Relaxed structures from a DFT study of SiH2Cl adsorbed on Si-terminated C54-TiSi2(111) precovered with 3.7 N(CH3)2 per nm²

They can include metastable forms and reference structures, such as a clean host or a free molecule. Learned potentials proposed many of the starting structures, and made any amorphous part.

A slab (C10ClH32N5Si49Ti24), relaxed in rev-vdW-DF2 with the first 30 atoms held:
121
Lattice="11.8869 0 0 -3.2621 11.4608 0 0 0 25" pbc="T T F"
Si 0.07 2.651 6
Si 6.014 2.651 6
Si 2.945 6.471 6
Si 8.889 6.471 6
Si -0.123 10.292 6
Si 5.82 10.292 6
Si 3.042 1.896 6.934
Si 8.986 1.896 6.934
Si -0.026 5.716 6.934
Si 5.917 5.716 6.934
Si 2.849 9.536 6.934
Si 8.792 9.536 6.934
Ti 5.072 0.384 7.256
Ti 11.016 0.384 7.256
Ti 2.004 4.204 7.256
Ti 7.947 4.204 7.256
Ti -1.065 8.024 7.256
Ti 4.879 8.024 7.256
Ti -0.968 3.448 8.19
Ti 4.975 3.448 8.19
Ti 1.907 7.269 8.19
Ti 7.85 7.269 8.19
Ti -1.162 11.089 8.19
Ti 4.782 11.089 8.19
Si 1.062 1.936 8.512
Si 7.005 1.936 8.512
Si 3.937 5.757 8.512
Si 9.88 5.757 8.512
Si 0.868 9.577 8.512
Si 6.812 9.577 8.512
Si 3.99 1.214 9.448
Si 6.864 5.025 9.448
Si -2.162 8.847 9.447
Si 9.932 1.202 9.451
Si 0.917 5.016 9.452
Si 3.794 8.841 9.452
Si 2.925 3.457 9.735
Si 8.874 3.456 9.721
Si -0.141 7.268 9.709
Si 5.8 7.279 9.742
Si 2.74 11.092 9.717
Si 8.67 11.103 9.734
Si -0.035 2.726 10.589
Si 5.912 2.707 10.578
Si 2.831 6.55 10.557
Si 8.765 6.51 10.588
Si -0.245 10.334 10.557
Si 5.706 10.367 10.564
Ti 2.01 1.163 11.134
Ti 7.947 1.201 11.135
Ti -1.071 5.027 11.146
Ti 4.866 5.005 11.119
Ti 1.794 8.84 11.145
Ti 7.739 8.814 11.12
Ti 4.969 0.388 11.876
Ti 7.832 4.193 11.894
Ti -1.166 8.021 11.871
Ti 10.92 0.38 12.009
Ti 1.922 4.194 11.993
Ti 4.783 8.023 11.998
Si 4.005 2.694 12.183
Si 9.901 2.758 12.226
Si 6.867 6.514 12.218
Si 0.868 6.563 12.205
Si -2.175 10.321 12.166
Si 3.742 10.396 12.214
Si 0.365 2.328 12.936
Si 3.176 6.191 12.899
Si 6.052 10.003 12.907
Si 0.115 10.142 13.079
Si 6.275 2.497 13.161
Si 9.125 6.364 13.178
N 1.199 3.455 14.088
N 3.974 7.288 14.088
N 6.869 11.084 14.098
H 2.369 8.671 14.238
H 8.529 1.005 14.278
H -0.462 4.757 14.268
H 2.784 2.087 14.467
H 5.433 5.8 14.484
H 8.362 9.613 14.465
H 4.9 0.678 14.824
C 9.317 0.554 14.893
N 6.351 2.185 14.882
C 0.359 4.364 14.879
N 9.279 6.36 14.934
H -0.643 7.137 14.946
C 3.136 8.21 14.871
C 2.235 2.889 14.975
C 4.922 6.624 15
C 7.83 10.415 14.993
H 7.952 3.501 15.191
H 0.971 5.207 15.241
H 9.96 1.357 15.292
H 2.953 3.68 15.256
H 7.341 5.66 15.319
H 5.675 7.354 15.342
H 3.761 9.012 15.301
Si -0.39 10.31 15.407
H 8.569 11.151 15.352
C 5.56 1.178 15.552
C -1.433 6.827 15.648
H 8.847 0.024 15.744
H 2.639 7.674 15.698
H 2.607 0.269 15.789
C 7.23 2.91 15.773
H -0.067 3.837 15.755
H -1.635 9.575 15.752
H 1.775 2.48 15.893
C 8.196 6.082 15.854
H 4.392 6.219 15.885
H 7.311 9.983 15.87
H 6.2 0.401 16.013
H -1.036 6.035 16.31
H -1.68 7.689 16.29
H 4.929 1.611 16.354
H 7.794 2.217 16.426
H 6.666 3.596 16.437
H 7.873 7.004 16.379
H 8.515 5.36 16.63
Cl 0.962 9.648 16.895

A slab (C10ClH32N5Si49Ti24), relaxed in rev-vdW-DF2 with the first 30 atoms held:
121
Lattice="11.8869 0 0 -3.2621 11.4608 0 0 0 25" pbc="T T F"
Si 0.07 2.651 6
Si 6.014 2.651 6
Si 2.945 6.471 6
Si 8.889 6.471 6
Si -0.123 10.292 6
Si 5.82 10.292 6
Si 3.042 1.896 6.934
Si 8.986 1.896 6.934
Si -0.026 5.716 6.934
Si 5.917 5.716 6.934
Si 2.849 9.536 6.934
Si 8.792 9.536 6.934
Ti 5.072 0.384 7.256
Ti 11.016 0.384 7.256
Ti 2.004 4.204 7.256
Ti 7.947 4.204 7.256
Ti -1.065 8.024 7.256
Ti 4.879 8.024 7.256
Ti -0.968 3.448 8.19
Ti 4.975 3.448 8.19
Ti 1.907 7.269 8.19
Ti 7.85 7.269 8.19
Ti -1.162 11.089 8.19
Ti 4.782 11.089 8.19
Si 1.062 1.936 8.512
Si 7.005 1.936 8.512
Si 3.937 5.757 8.512
Si 9.88 5.757 8.512
Si 0.868 9.577 8.512
Si 6.812 9.577 8.512
Si 0.912 5.036 9.446
Si 6.849 5.029 9.442
Si 3.793 8.854 9.449
Si 3.997 1.208 9.46
Si 9.929 1.193 9.457
Si -2.149 8.839 9.452
Si 2.918 3.457 9.711
Si -0.142 7.286 9.735
Si 5.798 7.277 9.73
Si 2.722 11.095 9.72
Si 8.675 11.088 9.715
Si 8.853 3.456 9.753
Si 5.903 2.719 10.505
Si 8.766 6.534 10.526
Si -0.047 2.695 10.56
Si 2.821 6.529 10.574
Si 5.715 10.333 10.591
Si -0.24 10.359 10.557
Ti 1.982 1.188 11.136
Ti 7.913 1.165 11.088
Ti 1.789 8.837 11.093
Ti 7.759 8.822 11.149
Ti -1.058 5.011 11.16
Ti 4.869 5.017 11.168
Ti 1.818 4.205 11.849
Ti 10.885 0.352 11.893
Ti 4.752 8.027 11.899
Ti 4.994 0.404 11.966
Ti 7.865 4.251 12.023
Ti -1.119 8.066 11.979
Si 3.81 2.736 12.197
Si 0.954 6.552 12.235
Si 6.788 6.586 12.25
Si 3.783 10.345 12.165
Si -2.209 10.398 12.213
Si 9.867 2.625 12.319
Si 6.115 2.583 12.836
Si 9.109 6.361 12.872
Si 0.107 10.091 12.925
Si 0.373 2.433 13.112
Si 3.216 6.146 13.098
Si 6.012 10.216 13.218
H 7.797 4.347 14.022
N -1.98 7.379 14.135
N 1.07 11.08 14.104
H 8.27 8.732 14.274
H 2.858 1.123 14.414
Si 8.995 3.399 14.351
H 4.647 8.081 14.433
H 2.436 9.465 14.366
H -0.417 5.995 14.545
H 5.209 4.785 14.586
N 0.678 2.229 14.825
N 3.412 5.851 14.831
C 9.075 8.324 14.898
N 5.857 9.741 14.905
C 2.046 10.327 14.924
H 11.724 0.323 14.952
C 3.657 0.608 14.963
H 1.675 4.066 14.959
C -0.985 6.791 15.046
H 2.893 10.982 15.193
H 4.392 1.354 15.311
H 9.866 4.183 15.273
H 1.809 7.102 15.333
C 5.262 8.48 15.263
H -2.189 9.162 15.258
C 4.508 5.077 15.382
H -0.284 7.581 15.365
H 6.016 7.705 15.51
C 0.2 1.122 15.614
C 1.262 3.288 15.618
Cl 8.004 2.068 15.665
H 9.837 0.035 15.784
H 3.221 0.108 15.848
C 2.55 6.457 15.824
H 8.628 7.818 15.774
H 4.144 4.151 15.87
H -1.474 6.372 15.944
H 1.563 9.963 15.851
H 5.067 5.657 16.141
H 4.595 8.601 16.138
C 6.359 10.462 16.055
H 1.011 0.704 16.244
H 11.267 1.426 16.295
H 2.083 2.899 16.252
H 0.515 3.753 16.294
H 2.008 5.701 16.424
H 3.129 7.079 16.533
H 7.269 9.999 16.487
H 5.59 10.483 16.851

A slab (C10ClH32N5Si49Ti24), relaxed in rev-vdW-DF2 with the first 30 atoms held:
121
Lattice="11.8869 0 0 -3.2621 11.4608 0 0 0 25" pbc="T T F"
Si 0.07 2.651 6
Si 6.014 2.651 6
Si 2.945 6.471 6
Si 8.889 6.471 6
Si -0.123 10.292 6
Si 5.82 10.292 6
Si 3.042 1.896 6.934
Si 8.986 1.896 6.934
Si -0.026 5.716 6.934
Si 5.917 5.716 6.934
Si 2.849 9.536 6.934
Si 8.792 9.536 6.934
Ti 5.072 0.384 7.256
Ti 11.016 0.384 7.256
Ti 2.004 4.204 7.256
Ti 7.947 4.204 7.256
Ti -1.065 8.024 7.256
Ti 4.879 8.024 7.256
Ti -0.968 3.448 8.19
Ti 4.975 3.448 8.19
Ti 1.907 7.269 8.19
Ti 7.85 7.269 8.19
Ti -1.162 11.089 8.19
Ti 4.782 11.089 8.19
Si 1.062 1.936 8.512
Si 7.005 1.936 8.512
Si 3.937 5.757 8.512
Si 9.88 5.757 8.512
Si 0.868 9.577 8.512
Si 6.812 9.577 8.512
Si 3.982 1.203 9.447
Si -2.149 8.843 9.45
Si 9.926 1.195 9.452
Si 0.92 5.02 9.455
Si 6.869 5.031 9.454
Si 3.8 8.842 9.462
Si 8.882 3.449 9.725
Si 2.92 3.465 9.743
Si -0.138 7.271 9.719
Si 5.803 7.281 9.748
Si 2.743 11.094 9.708
Si 8.679 11.088 9.717
Si -0.044 2.729 10.57
Si 5.905 2.708 10.554
Si 8.768 6.53 10.578
Si 2.845 6.564 10.582
Si -0.258 10.322 10.576
Si 5.679 10.333 10.583
Ti 1.998 1.169 11.121
Ti -1.072 5.024 11.141
Ti 4.877 5.001 11.134
Ti 7.74 8.835 11.141
Ti 7.947 1.198 11.166
Ti 1.798 8.857 11.158
Ti 4.965 0.357 11.863
Ti 10.894 0.373 11.884
Ti 7.867 4.232 11.886
Ti -1.184 8.027 11.88
Ti 1.91 4.186 12.019
Ti 4.801 8.049 12.001
Si 4.003 2.684 12.201
Si 9.882 2.738 12.249
Si 6.867 6.529 12.219
Si 0.876 6.569 12.224
Si -2.205 10.334 12.238
Si 3.784 10.385 12.233
Si 0.292 2.326 12.913
Si 3.21 6.176 12.921
Si 6.267 2.413 13.045
Si 6.124 10.081 13.08
Si 0.044 10.234 13.136
Si 9.161 6.326 13.151
N 1.133 3.379 14.117
N 3.986 7.288 14.118
H 2.318 8.595 14.247
H -0.461 4.774 14.303
H 2.644 1.917 14.474
H 5.525 5.877 14.512
H 8.33 1.281 14.583
N 6.567 2.405 14.781
H 2.104 11.09 14.844
C 0.314 4.304 14.92
N 9.268 6.135 14.886
C 3.108 8.186 14.889
N 0.126 10.355 14.886
C 2.078 2.687 15.017
H 7.753 4.691 14.983
C 4.959 6.659 15.033
H -1.02 7.487 15.073
H 4.906 3.605 15.215
H -1.874 9.798 15.228
H 0.961 5.094 15.339
H 3.699 9.018 15.302
C 7.67 1.675 15.371
H 2.784 3.423 15.434
H 5.675 7.413 15.4
Si 6.693 10.124 15.374
C 1.269 10.953 15.551
C 5.69 3.042 15.741
C 8.403 5.27 15.655
C -1.709 6.907 15.707
H 2.632 7.639 15.727
H 7.69 9.045 15.678
H -0.174 3.764 15.754
C -1.015 10.215 15.771
H 1.532 2.208 15.851
H 4.441 6.213 15.904
H 4.272 0.484 15.97
Cl 10.89 0.455 16.012
H 7.307 0.82 15.978
H 8.277 2.319 16.032
H -1.319 11.193 16.19
H 8.996 4.554 16.259
H 5.204 2.301 16.405
H 6.247 3.745 16.389
H 7.768 5.849 16.357
H -1.109 6.246 16.361
H 9.629 7.611 16.361
H 5.565 9.973 16.353
H 1.616 10.32 16.391
H -0.777 9.547 16.621

A slab (C10ClH32N5Si49Ti24), relaxed in rev-vdW-DF2 with the first 30 atoms held:
121
Lattice="11.8869 0 0 -3.2621 11.4608 0 0 0 25" pbc="T T F"
Si 0.07 2.651 6
Si 6.014 2.651 6
Si 2.945 6.471 6
Si 8.889 6.471 6
Si -0.123 10.292 6
Si 5.82 10.292 6
Si 3.042 1.896 6.934
Si 8.986 1.896 6.934
Si -0.026 5.716 6.934
Si 5.917 5.716 6.934
Si 2.849 9.536 6.934
Si 8.792 9.536 6.934
Ti 5.072 0.384 7.256
Ti 11.016 0.384 7.256
Ti 2.004 4.204 7.256
Ti 7.947 4.204 7.256
Ti -1.065 8.024 7.256
Ti 4.879 8.024 7.256
Ti -0.968 3.448 8.19
Ti 4.975 3.448 8.19
Ti 1.907 7.269 8.19
Ti 7.85 7.269 8.19
Ti -1.162 11.089 8.19
Ti 4.782 11.089 8.19
Si 1.062 1.936 8.512
Si 7.005 1.936 8.512
Si 3.937 5.757 8.512
Si 9.88 5.757 8.512
Si 0.868 9.577 8.512
Si 6.812 9.577 8.512
Si 3.985 1.214 9.442
Si 9.912 1.209 9.434
Si 0.909 5.018 9.449
Si 6.869 5.03 9.443
Si -2.164 8.834 9.439
Si 3.799 8.847 9.442
Si 2.921 3.467 9.73
Si 8.873 3.453 9.723
Si -0.149 7.277 9.691
Si 5.794 7.279 9.738
Si 2.714 11.103 9.723
Si 8.677 11.093 9.736
Si 5.72 10.358 10.533
Si -0.045 2.733 10.575
Si 5.899 2.702 10.562
Si 2.847 6.533 10.567
Si 8.769 6.509 10.575
Si -0.23 10.363 10.592
Ti 1.999 1.204 11.117
Ti -1.093 5.015 11.11
Ti 4.875 4.99 11.087
Ti 1.797 8.818 11.082
Ti 7.739 8.794 11.123
Ti 7.917 1.186 11.167
Ti 7.881 4.237 11.893
Ti -1.181 7.982 11.867
Ti 4.932 0.398 11.969
Ti 10.953 0.356 12.022
Ti 1.877 4.193 11.981
Ti 4.781 8.02 12.004
Si 3.694 10.338 12.124
Si 4.001 2.737 12.201
Si 9.874 2.722 12.194
Si 0.89 6.54 12.16
Si 6.828 6.509 12.164
Si -2.172 10.313 12.192
Si 0.343 2.331 12.935
Si 3.25 6.093 12.9
Si 0.214 9.867 12.929
Si 6.01 10.165 12.901
Si 6.291 2.415 13.06
Si 9.06 6.493 13.189
N 0.907 3.623 14.083
H -0.985 4.602 14.067
N 4.091 7.102 14.132
N 0.895 11.112 14.075
H 2.314 0.693 14.211
H 5.655 5.68 14.369
H 2.385 8.293 14.451
H 2.831 10.342 14.496
H 8.479 1.486 14.55
H 2.814 2.884 14.611
Si 7.872 11.381 14.618
C -0.129 4.446 14.733
N 6.649 2.494 14.791
C 3.133 0.358 14.86
C 5.146 6.463 14.945
N 9.064 6.48 14.937
H 0.293 5.433 14.992
C 3.23 7.89 15.021
H -1.569 8.164 15.04
C 1.987 10.799 15.015
C 1.96 3.376 15.08
H 7.83 4.799 15.106
H 3.595 1.226 15.348
H 4.873 3.494 15.294
H 5.887 7.218 15.252
H -2.758 10.862 15.254
C 7.846 1.889 15.354
H 5.602 0.279 15.459
H 10.78 1.108 15.484
H 2.302 4.349 15.476
H 3.809 8.712 15.47
H -0.545 11.161 15.645
H -0.484 3.95 15.656
C -2.093 7.468 15.713
Cl 6.545 9.922 15.671
C 5.746 3.04 15.783
C 8.373 5.506 15.751
H 2.833 7.257 15.839
H 1.639 10.133 15.828
H 8.441 2.623 15.928
H 1.587 2.764 15.924
H 4.703 6.006 15.851
H 7.593 1.055 16.037
H 9.107 8.058 16.349
H 6.24 3.817 16.397
H 9.082 4.928 16.377
H 7.651 5.991 16.439
H -1.342 6.987 16.373
H 5.391 2.257 16.484

A slab (C10H30N5Si48Ti24), relaxed in rev-vdW-DF2 with the first 30 atoms held:
117
Lattice="11.8869 0 0 -3.2621 11.4608 0 0 0 25" pbc="T T F"
Si 0.07 2.651 6
Si 6.014 2.651 6
Si 2.945 6.471 6
Si 8.889 6.471 6
Si -0.123 10.292 6
Si 5.82 10.292 6
Si 3.042 1.896 6.934
Si 8.986 1.896 6.934
Si -0.026 5.716 6.934
Si 5.917 5.716 6.934
Si 2.849 9.536 6.934
Si 8.792 9.536 6.934
Ti 5.072 0.384 7.256
Ti 11.016 0.384 7.256
Ti 2.004 4.204 7.256
Ti 7.947 4.204 7.256
Ti -1.065 8.024 7.256
Ti 4.879 8.024 7.256
Ti -0.968 3.448 8.19
Ti 4.975 3.448 8.19
Ti 1.907 7.269 8.19
Ti 7.85 7.269 8.19
Ti -1.162 11.089 8.19
Ti 4.782 11.089 8.19
Si 1.062 1.936 8.512
Si 7.005 1.936 8.512
Si 3.937 5.757 8.512
Si 9.88 5.757 8.512
Si 0.868 9.577 8.512
Si 6.812 9.577 8.512
Si 3.986 1.204 9.446
Si -2.155 8.841 9.443
Si 9.936 1.191 9.45
Si 0.921 5.021 9.453
Si 6.869 5.03 9.454
Si 3.807 8.847 9.462
Si 8.879 3.445 9.723
Si 2.919 3.464 9.744
Si -0.138 7.273 9.72
Si 5.8 7.279 9.739
Si 2.734 11.091 9.709
Si 8.678 11.094 9.713
Si -0.038 2.725 10.578
Si 5.901 2.713 10.558
Si 8.774 6.526 10.576
Si 2.842 6.558 10.582
Si -0.26 10.318 10.577
Si 5.698 10.323 10.575
Ti 2.007 1.171 11.129
Ti 7.944 1.197 11.148
Ti -1.067 5.021 11.136
Ti 4.874 5.013 11.127
Ti 1.797 8.847 11.137
Ti 7.744 8.819 11.109
Ti 4.934 0.357 11.861
Ti 10.909 0.389 11.899
Ti 7.859 4.226 11.889
Ti -1.189 8.026 11.882
Ti 1.916 4.194 12.023
Ti 4.79 8.049 11.985
Si 4.022 2.701 12.209
Si 9.881 2.748 12.239
Si 6.864 6.534 12.209
Si 0.874 6.574 12.228
Si -2.219 10.329 12.212
Si 3.697 10.376 12.208
Si 0.305 2.333 12.926
Si 3.217 6.186 12.929
Si 6.295 2.366 13.048
Si 6.044 10.216 12.95
Si 9.159 6.326 13.149
Si -0.014 10.324 13.169
N 1.144 3.41 14.118
N 3.999 7.325 14.107
H 2.325 8.625 14.248
H -0.456 4.796 14.301
H 2.663 1.958 14.482
H 5.557 5.935 14.508
H 8.354 1.163 14.579
N 6.611 2.326 14.785
C 0.327 4.339 14.916
N 9.263 6.121 14.885
C 3.137 8.238 14.877
N -0.058 10.409 14.927
C 2.102 2.737 15.017
H 7.782 4.64 14.965
C 5.004 6.735 15.016
H 1.926 11.112 15.021
H -1.071 7.525 15.088
H -2.079 9.856 15.13
H 4.99 3.573 15.233
H 3.735 9.089 15.247
H 0.971 5.138 15.323
H 5.724 7.512 15.328
C 7.697 1.561 15.366
H 2.813 3.481 15.412
C 8.422 5.224 15.643
C -1.738 6.911 15.714
H 2.693 7.713 15.746
C -1.263 10.29 15.725
C 1.061 10.943 15.681
C 5.747 2.968 15.752
H -0.151 3.806 15.761
H 1.569 2.274 15.87
H 4.514 6.318 15.917
H 7.311 0.704 15.956
H 8.309 2.186 16.044
H -1.598 11.281 16.093
H 4.061 0.449 16.154
H 9.031 4.51 16.234
H 5.225 2.229 16.39
H 6.321 3.634 16.424
H 7.776 5.776 16.356
H -1.111 6.263 16.358
H 9.579 7.586 16.382
H 1.363 10.251 16.493
H -1.092 9.649 16.61
